Relaxed structures from a DFT study of CH3N adsorbed on N-terminated ε-TaN(10-11)

They can include metastable forms and reference structures, such as a clean host or a free molecule. Learned potentials proposed many of the starting structures, and made any amorphous part.

A slab (CH3N49Ta48), relaxed in rev-vdW-DF2 with the first 56 atoms held:
101
Lattice="10.7408 0 0 0 10.4199 0 0 0 25" pbc="T T F"
N 3.712 1.023 6
N 9.083 3.628 6
N 3.712 6.233 6
N 9.083 8.838 6
Ta 5.541 0 6.553
Ta 0.17 2.605 6.553
Ta 5.541 5.21 6.553
Ta 0.17 7.815 6.553
Ta 2.224 0 6.961
N 7.594 0.559 6.961
Ta 7.594 2.605 6.961
N 2.224 3.164 6.961
Ta 2.224 5.21 6.961
N 7.594 5.769 6.961
Ta 7.594 7.815 6.961
N 2.224 8.374 6.961
Ta 9.648 0 7.369
Ta 4.277 2.605 7.369
Ta 9.648 5.21 7.369
Ta 4.277 7.815 7.369
N 0.735 1.023 7.922
N 6.106 3.628 7.922
N 0.735 6.233 7.922
N 6.106 8.838 7.922
N 5.292 1.023 8.447
N 10.662 3.628 8.447
N 5.292 6.233 8.447
N 10.662 8.838 8.447
Ta 7.12 0 9
Ta 1.75 2.605 9
Ta 7.12 5.21 9
Ta 1.75 7.815 9
Ta 3.803 0 9.408
N 9.174 0.559 9.408
Ta 9.174 2.605 9.408
N 3.803 3.164 9.408
Ta 3.803 5.21 9.408
N 9.174 5.769 9.408
Ta 9.174 7.815 9.408
N 3.803 8.374 9.408
Ta 0.486 0 9.816
Ta 5.857 2.605 9.816
Ta 0.486 5.21 9.816
Ta 5.857 7.815 9.816
N 2.315 1.023 10.369
N 7.685 3.628 10.369
N 2.315 6.233 10.369
N 7.685 8.838 10.369
N 6.872 1.023 10.894
N 1.501 3.628 10.894
N 6.872 6.233 10.894
N 1.501 8.838 10.894
Ta 8.7 0 11.447
Ta 3.33 2.605 11.447
Ta 8.7 5.21 11.447
Ta 3.33 7.815 11.447
Ta 0.015 7.808 11.847
N 0.014 0.561 11.865
Ta 0.016 2.601 11.865
N 5.378 3.15 11.868
Ta 5.39 5.194 11.858
N 0.009 5.767 11.858
N 5.381 8.361 11.861
Ta 5.393 10.404 11.858
Ta 2.063 5.223 12.249
Ta 2.071 0.004 12.275
Ta 7.423 2.598 12.279
Ta 7.434 7.814 12.267
N 3.912 1.018 12.814
N 9.271 3.629 12.809
N 3.895 6.239 12.789
N 9.274 8.839 12.796
N 8.416 0.996 13.349
N 3.041 3.627 13.267
N 8.413 6.217 13.329
N 3.04 8.809 13.315
Ta 10.357 0.038 13.941
Ta 4.926 2.579 13.947
Ta 10.345 5.225 13.94
Ta 4.964 7.793 13.932
N 6.958 3.183 14.339
Ta 6.875 5.203 14.264
N 1.617 5.816 14.302
Ta 1.489 7.827 14.267
N 6.998 8.387 14.324
Ta 6.865 10.398 14.27
N 1.668 0.616 14.363
Ta 1.577 2.631 14.376
Ta 9.112 2.642 14.606
Ta 3.632 5.185 14.631
Ta 9.097 7.851 14.594
Ta 3.747 10.357 14.602
N 5.353 0.926 15.175
N 0.019 3.589 15.177
N 5.349 6.11 15.152
N 0.002 8.801 15.161
N 3.522 3.34 15.601
C 3.741 3.061 17.027
H 3.899 1.983 17.208
H 4.638 3.583 17.404
H 2.878 3.39 17.628

A slab (CH3N49Ta48), relaxed in rev-vdW-DF2 with the first 56 atoms held:
101
Lattice="10.7408 0 0 0 10.4199 0 0 0 25" pbc="T T F"
N 3.712 1.023 6
N 9.083 3.628 6
N 3.712 6.233 6
N 9.083 8.838 6
Ta 5.541 0 6.553
Ta 0.17 2.605 6.553
Ta 5.541 5.21 6.553
Ta 0.17 7.815 6.553
Ta 2.224 0 6.961
N 7.594 0.559 6.961
Ta 7.594 2.605 6.961
N 2.224 3.164 6.961
Ta 2.224 5.21 6.961
N 7.594 5.769 6.961
Ta 7.594 7.815 6.961
N 2.224 8.374 6.961
Ta 9.648 0 7.369
Ta 4.277 2.605 7.369
Ta 9.648 5.21 7.369
Ta 4.277 7.815 7.369
N 0.735 1.023 7.922
N 6.106 3.628 7.922
N 0.735 6.233 7.922
N 6.106 8.838 7.922
N 5.292 1.023 8.447
N 10.662 3.628 8.447
N 5.292 6.233 8.447
N 10.662 8.838 8.447
Ta 7.12 0 9
Ta 1.75 2.605 9
Ta 7.12 5.21 9
Ta 1.75 7.815 9
Ta 3.803 0 9.408
N 9.174 0.559 9.408
Ta 9.174 2.605 9.408
N 3.803 3.164 9.408
Ta 3.803 5.21 9.408
N 9.174 5.769 9.408
Ta 9.174 7.815 9.408
N 3.803 8.374 9.408
Ta 0.486 0 9.816
Ta 5.857 2.605 9.816
Ta 0.486 5.21 9.816
Ta 5.857 7.815 9.816
N 2.315 1.023 10.369
N 7.685 3.628 10.369
N 2.315 6.233 10.369
N 7.685 8.838 10.369
N 6.872 1.023 10.894
N 1.501 3.628 10.894
N 6.872 6.233 10.894
N 1.501 8.838 10.894
Ta 8.7 0 11.447
Ta 3.33 2.605 11.447
Ta 8.7 5.21 11.447
Ta 3.33 7.815 11.447
Ta 5.387 5.199 11.847
N 0.003 0.548 11.863
Ta 0.018 2.59 11.859
N 5.386 3.159 11.863
N 0.013 5.757 11.854
Ta 0.021 7.798 11.85
N 5.38 8.37 11.858
Ta 5.389 10.413 11.865
Ta 7.442 2.612 12.266
Ta 2.067 5.211 12.262
Ta 7.438 7.815 12.269
Ta 2.045 10.414 12.278
N 3.893 1.025 12.807
N 9.265 3.636 12.783
N 3.905 6.233 12.794
N 9.28 8.831 12.809
N 8.402 0.996 13.335
N 3.046 3.614 13.323
N 8.411 6.206 13.313
N 3.044 8.817 13.342
Ta 4.981 2.632 13.939
Ta 10.34 5.2 13.921
Ta 4.979 7.837 13.939
Ta 10.298 10.391 13.974
N 1.6 0.585 14.342
Ta 1.514 2.607 14.255
N 6.984 3.219 14.312
Ta 6.865 5.223 14.271
N 1.634 5.788 14.315
Ta 1.496 7.794 14.265
N 7.016 8.405 14.338
Ta 6.85 10.409 14.29
Ta 3.726 0.039 14.599
Ta 3.726 5.244 14.594
Ta 9.112 7.767 14.598
Ta 9.039 2.609 14.651
N 0.02 3.559 15.129
N 5.361 0.988 15.171
N 5.367 6.193 15.161
N 10.736 8.721 15.182
N 9.46 0.922 15.675
C 9.986 0.77 17.027
H 0.3 1.102 17.079
H 9.969 10.132 17.336
H 9.412 1.361 17.759
